Relaxed structures: amorphous Ni48Co29B12Fe11

A learned potential made each cell by melting and quenching, and DFT then relaxed it at 0 K.

A cell of the glass, with its volume free (B12Co28Fe11Ni47), relaxed in r2SCAN:
98
Lattice="10.0387 0 0 0 10.0387 0 0 0 10.0387" pbc="T T T"
Ni 3.277 7.343 0.201
Co 2.809 3.628 0.308
Ni 4.606 9.347 0.388
Ni 7.025 8.312 0.521
Co 0.469 4.626 0.57
Ni 8.236 0.325 0.692
Ni 9.608 2.286 0.708
Ni 5.941 6.325 0.748
Co 5.419 1.56 0.831
B 2.297 5.585 0.781
Ni 0.845 7.142 0.838
Fe 8.596 6.343 0.954
Ni 5.941 3.906 1.32
Ni 1.876 1.713 1.42
B 8.829 8.521 1.551
Ni 0.362 9.805 1.556
Ni 8.253 4.113 1.871
Ni 4.036 5.336 1.886
Ni 2.462 8.733 2.073
B 0.083 3.521 2.243
Co 6.209 9.707 2.212
Ni 7.417 1.865 2.306
Ni 4.063 2.915 2.335
Fe 4.742 7.804 2.291
Ni 3.806 0.566 2.417
Co 1.957 4.186 2.522
Fe 2.178 6.53 2.679
Ni 7.559 7.538 2.806
B 5.53 1.544 2.931
Ni 9.972 5.52 2.901
Fe 6.259 5.568 3.011
Co 10.007 1.698 3.055
Co 0.086 7.934 3.163
Ni 8.595 9.845 3.179
Ni 2.253 2.188 3.721
Co 1.501 10.022 3.762
Ni 6.19 3.238 3.929
Ni 4.051 6.487 4.207
Fe 3.916 4.193 4.313
Co 6.57 0.294 4.367
Ni 8.14 4.633 4.444
Co 8.28 1.979 4.496
Fe 0.307 3.605 4.488
Co 5.833 7.958 4.464
Fe 3.931 9.377 4.453
Ni 2.133 7.836 4.564
Co 4.46 1.683 4.689
B 7.521 6.543 4.744
Ni 1.87 5.401 4.796
Co 8.121 8.405 4.971
Ni 9.652 6.475 5.113
B 2.651 1.05 5.297
Ni 5.95 5.411 5.373
Ni 0.241 8.927 5.442
Co 0.645 1.335 5.714
Co 2.37 3.169 5.838
B 7.038 3.662 5.775
Co 6.435 1.705 6.16
Fe 8.372 0.288 6.289
Ni 4.094 7.687 6.329
Co 4.924 3.455 6.442
Co 2.325 9.481 6.409
Ni 8.956 2.952 6.454
Ni 5.564 9.579 6.477
Fe 1.493 6.993 6.637
Ni 6.677 7.389 6.628
Ni 3.491 5.417 6.703
Ni 0.648 4.75 6.853
Fe 8.215 5.39 6.901
Co 3.82 1.342 7.026
Co 9.109 7.83 7.202
B 0.777 2.784 7.266
Ni 0.346 9.91 7.726
Ni 7.033 3.28 7.763
Ni 5.838 5.379 7.765
Ni 2.98 3.395 8.021
B 3.325 7.095 8.118
Ni 7.321 9.251 8.25
Ni 3.676 9.248 8.257
Ni 5.798 1.069 8.422
Ni 8.668 1.366 8.445
Co 5.312 7.632 8.644
Ni 1.493 8.013 8.643
Co 9.255 3.707 8.718
B 1.178 3.866 8.751
Co 2.062 5.638 8.799
Ni 9.795 6.125 8.752
Co 7.558 6.896 8.761
Ni 1.22 1.858 8.95
Ni 5.13 3.268 9.103
Fe 4.288 5.345 9.45
Co 3.557 1.421 9.491
Co 7.387 4.789 9.603
Ni 9.355 8.53 9.59
B 0.021 0.445 9.692
B 6.447 0.058 9.955
Co 7.333 2.498 10.007
Co 2.088 9.77 9.992

A cell of the glass, with its volume free (B12Co30Fe11Ni49), relaxed in r2SCAN:
102
Lattice="10.1831 0 0 0 10.1831 0 0 0 10.1831" pbc="T T T"
Ni 5.619 0.754 0.039
Fe 2.07 5.305 0.01
Fe 3.845 9.197 0.425
Co 6.231 6.361 0.456
B 7.185 1.916 0.639
Co 9.2 2.119 0.599
Ni 7.751 10.085 0.634
Fe 5.308 2.998 0.716
B 7.332 8.095 0.683
Ni 1.428 1.262 0.773
Co 2.967 3.215 0.902
B 9.091 3.988 1.141
Ni 4.282 5.111 1.334
Ni 8.361 5.762 1.292
Ni 9.181 8.146 1.253
Ni 1.491 9.062 1.376
Co 2.816 7.111 1.568
Ni 0.776 3.874 1.695
Co 3.76 1.052 1.804
Co 5.78 9.135 1.837
Ni 0.593 6.264 1.86
Ni 9.748 0.188 1.995
B 8.142 1.286 2.223
Ni 7.604 3.212 2.176
Ni 6.128 1.27 2.48
Ni 6.297 5.106 2.533
Co 4.888 7.04 2.525
Co 7.218 7.334 2.585
B 9.159 6.79 2.837
Co 2.261 2.546 3
Ni 4.643 3.194 2.999
Ni 2.605 5.03 2.998
Ni 3.633 9.151 3.011
Co 1.593 0.463 3.069
Ni 9.79 2.283 3.126
B 1.827 8.01 3.071
Fe 7.8 9.511 3.181
Co 10.115 8.455 3.347
Fe 9.195 4.708 3.434
Co 0.841 6.472 4.233
Co 3.277 7.101 4.19
Co 3.572 0.968 4.428
Ni 1.006 3.933 4.376
Ni 7.012 3.933 4.412
Ni 4.808 5.178 4.412
Ni 5.783 10.059 4.421
Fe 7.712 1.516 4.506
Ni 9.784 0.288 4.567
Ni 8.326 6.669 4.644
Co 5.993 7.585 4.595
Ni 1.831 9.168 4.785
Ni 3.249 3.333 4.974
Fe 5.433 2.339 5.196
Ni 1.434 1.61 5.438
Ni 9.328 2.986 5.438
Co 4.103 8.846 5.532
Ni 7.888 9.278 5.54
Fe 2.505 5.399 5.613
B 8.267 4.674 5.75
Co 9.998 8.15 5.694
Ni 10.021 5.378 6.007
B 4.757 0.463 6.141
Co 6.546 5.675 6.079
Ni 4.455 6.659 6.302
B 0.63 10.08 6.278
Ni 2.076 7.534 6.516
Ni 7.217 3.162 6.739
Ni 6.648 0.808 6.753
Ni 4.665 4.277 6.833
Ni 9.215 0.927 6.923
Ni 3.562 1.947 6.877
Fe 1.465 3.599 6.883
Ni 6.072 8.563 6.912
Co 2.617 9.965 6.927
Co 8.254 7.336 6.985
Ni 9.484 3.287 7.823
Co 0.246 8.725 7.848
Co 8.235 5.219 7.89
Co 1.27 1.346 8.002
B 6.388 4.371 8.049
Co 2.969 5.744 8.015
Fe 0.511 6.219 7.95
Co 3.935 8.133 8.032
Co 4.701 0.078 8.153
Co 6.136 6.507 8.225
Fe 7.979 9.383 8.268
Ni 5.452 2.489 8.372
Ni 3.053 3.464 8.625
B 2.093 7.573 8.58
Ni 7.688 1.588 8.855
B 9.67 1.622 8.891
Co 2.071 9.563 9.209
Ni 4.903 4.718 9.271
Ni 8.42 7.189 9.37
Co 3.383 1.396 9.546
Ni 6.002 8.577 9.484
Ni 0.926 3.117 9.558
Ni 9.81 5.07 9.78
Ni 9.956 10.028 9.765
Ni 7.413 3.957 9.904
Co 4.104 6.899 9.904
Ni 0.746 7.468 9.971

A cell of the glass, with its volume free (B12Co28Fe11Ni47), relaxed in r2SCAN:
98
Lattice="10.0367 0 0 0 10.0367 0 0 0 10.0367" pbc="T T T"
Co 5.072 3.003 0.024
B 9.582 8.997 0.021
Ni 0.827 2.373 0.158
Ni 3.03 1.618 0.322
Ni 8.069 5.072 0.281
B 7.817 0.765 0.364
Ni 5.833 5.498 0.439
Ni 2.699 4.062 0.475
Co 1.127 0.052 0.67
Ni 5.349 0.488 0.668
Ni 3.631 6.254 0.666
Co 5.291 8.094 0.752
Ni 1.319 7.695 0.906
B 1.571 5.711 1.151
Co 6.961 2.251 1.36
B 4.405 4.511 1.391
Fe 9.345 1.391 1.76
Ni 9.624 5.908 1.86
Ni 7.309 7.287 1.872
Fe 3.481 0.073 1.993
Ni 0.962 3.895 2.043
B 7.177 5.343 2.034
Ni 9.325 8.565 1.961
Ni 7.296 9.954 2.135
Co 3.824 2.701 2.237
Fe 3.29 7.806 2.246
Co 8.53 3.749 2.298
Ni 1.691 1.671 2.481
Ni 5.876 3.862 2.624
Ni 5.231 6.253 2.586
Fe 2.981 5.188 2.86
Ni 1.311 9.396 2.878
Ni 5.531 1.259 2.967
Co 5.316 8.804 3.102
Ni 1.274 6.951 3.179
B 7.571 8.544 3.487
Co 9.895 2.608 3.792
Fe 9.158 0.066 3.908
Fe 8.936 6.884 3.893
Ni 7.369 5.1 4.026
Co 7.508 2.406 4.059
Ni 0.448 4.927 4.118
B 4.069 6.908 4.077
Co 2.675 3.237 4.151
Co 3.555 0.733 4.256
Co 2.909 8.518 4.422
Ni 4.803 5.068 4.626
Fe 6.23 7.231 4.624
Ni 6.803 0.105 4.689
Ni 1.252 0.885 4.772
Fe 5.005 2.554 4.858
Ni 0.66 8.413 4.967
Co 2.443 5.88 5.131
Ni 8.292 8.453 5.479
Co 8.953 4.137 5.714
Ni 9.123 1.623 5.849
Ni 1.106 3.198 5.809
Co 6.654 3.92 5.937
B 6.677 1.699 6.051
Ni 9.93 6.447 6.053
Co 4.169 7.568 6.065
Ni 7.635 6.148 6.222
Ni 5.024 0.263 6.335
Co 3.076 1.892 6.312
Co 3.499 4.16 6.375
Ni 2.544 9.663 6.542
B 1.054 1.389 6.658
Co 6.3 8.093 6.849
Co 0.02 9.696 6.783
Ni 5.402 5.692 6.918
Ni 1.877 7.44 6.914
Co 7.523 0.123 7.134
Ni 1.344 4.987 7.287
B 3.273 6.034 7.283
Ni 5.182 2.697 7.358
Co 7.866 2.652 7.486
B 3.999 8.915 7.627
Co 8.713 7.968 7.754
Fe 0.101 2.91 7.957
Ni 8.927 5.145 7.98
B 0.335 6.632 8.091
Fe 4.057 0.994 8.442
Ni 2.519 3.069 8.356
Ni 1.616 0.853 8.451
Co 6.598 4.26 8.533
Ni 4.391 7.204 8.557
Ni 4.157 4.76 8.69
Ni 0.913 8.582 8.731
Ni 5.644 9.309 8.664
Fe 6.916 6.743 8.76
Ni 9.186 0.62 8.977
Co 6.625 1.47 8.957
Ni 2.085 6.323 9.065
Ni 3.219 9.063 9.654
Co 8.538 2.899 9.806
Ni 0.411 4.709 9.776
Co 9.276 7.007 9.792
Co 7.572 8.859 9.957

A cell of the glass, with its volume free (B12Co30Fe11Ni49), relaxed in r2SCAN:
102
Lattice="10.1788 0 0 0 10.1788 0 0 0 10.1788" pbc="T T T"
Ni 7.05 2.589 0.026
Co 8.261 0.419 0.179
Ni 0.256 7.069 0.204
Ni 6.363 8.954 0.189
Co 0.237 9.413 0.403
Ni 6.727 6.568 0.524
Co 8.177 4.582 0.925
B 8.65 6.611 0.92
Co 2.972 1.168 1.04
Ni 0.348 1.449 1.031
Co 4.299 7.296 1.039
Ni 2.316 8.724 1.149
Ni 5.583 0.821 1.257
Ni 2.719 3.83 1.255
Ni 5.676 4.441 1.362
Ni 2.094 6.262 1.374
B 8.636 2.459 1.499
Ni 0.257 3.754 1.627
Ni 8.468 8.406 1.838
B 9.691 10.078 2.157
Ni 9.926 5.985 2.307
B 5.654 6.255 2.292
Ni 6.093 8.244 2.329
Ni 6.669 2.517 2.437
Ni 7.823 0.482 2.46
Ni 4.058 9.609 2.533
Fe 4.378 2.527 2.594
Co 0.532 8.265 2.581
Ni 3.889 5.429 2.656
Co 7.613 6.254 2.848
Fe 1.629 0.117 2.902
Ni 1.932 2.485 2.994
Ni 8.342 3.817 3.12
Ni 9.761 1.839 3.182
Co 2.882 7.62 3.224
Ni 1.612 4.901 3.37
Ni 5.955 4.584 3.737
Ni 5.855 0.505 3.772
B 1.042 6.747 3.828
B 5.394 8.856 4.024
Ni 7.476 8.684 4.131
Ni 5.223 6.884 4.197
Ni 3.494 1.008 4.299
Fe 9.479 9.908 4.323
Co 3.475 3.775 4.377
Ni 7.807 1.773 4.539
Ni 9.612 5.055 4.457
Ni 9.42 7.437 4.637
B 9.309 3.126 4.73
Ni 1.378 8.656 4.857
Ni 1.165 1.264 4.999
Ni 5.553 2.533 4.967
Co 3.098 6.063 4.962
Co 7.344 6.332 5.177
Co 3.817 8.783 5.184
Fe 1.229 3.573 5.42
Co 7.421 3.955 5.612
Ni 0.988 6.112 5.775
Co 4.905 4.664 6.014
Co 6.125 8.382 5.981
Co 7.815 10.147 6.149
Fe 3.519 2.392 6.221
B 7.048 1.958 6.398
Ni 9.338 2.193 6.449
B 0.242 7.881 6.395
Co 2.649 0.129 6.475
Ni 5.384 0.607 6.483
Co 0.136 9.986 6.589
Ni 9.006 5.408 6.676
Ni 4.456 6.93 6.67
Co 8.478 7.787 7.003
Co 2.237 8.012 7.009
Co 6.653 5.901 7.311
Co 1.467 1.92 7.361
Fe 2.613 5.686 7.527
Ni 5.647 2.869 7.64
Co 0.568 4.032 7.719
Ni 4.257 9.111 7.788
Co 7.917 3.7 7.944
B 4.717 5.25 8
Co 0.44 6.441 8.039
B 8.701 9.669 8.024
Ni 6.751 9.119 8.076
Co 7.804 1.351 8.19
Ni 3.245 3.633 8.17
Ni 3.66 1.291 8.441
Co 0.287 8.62 8.422
B 7.041 7.212 8.725
Co 10.073 0.902 8.783
Co 5.07 7.19 8.952
Co 2.047 9.968 9.012
Fe 5.763 0.772 9.122
Fe 8.629 5.676 9.073
Ni 6.129 4.684 9.275
Fe 2.552 7.495 9.319
Ni 1.746 2.515 9.631
Fe 9.458 3.074 9.61
Ni 8.47 8.183 9.583
Ni 1.23 4.919 9.774
Ni 3.782 5.321 9.877
Fe 4.526 2.848 10.11
Ni 4.13 9.492 10.13
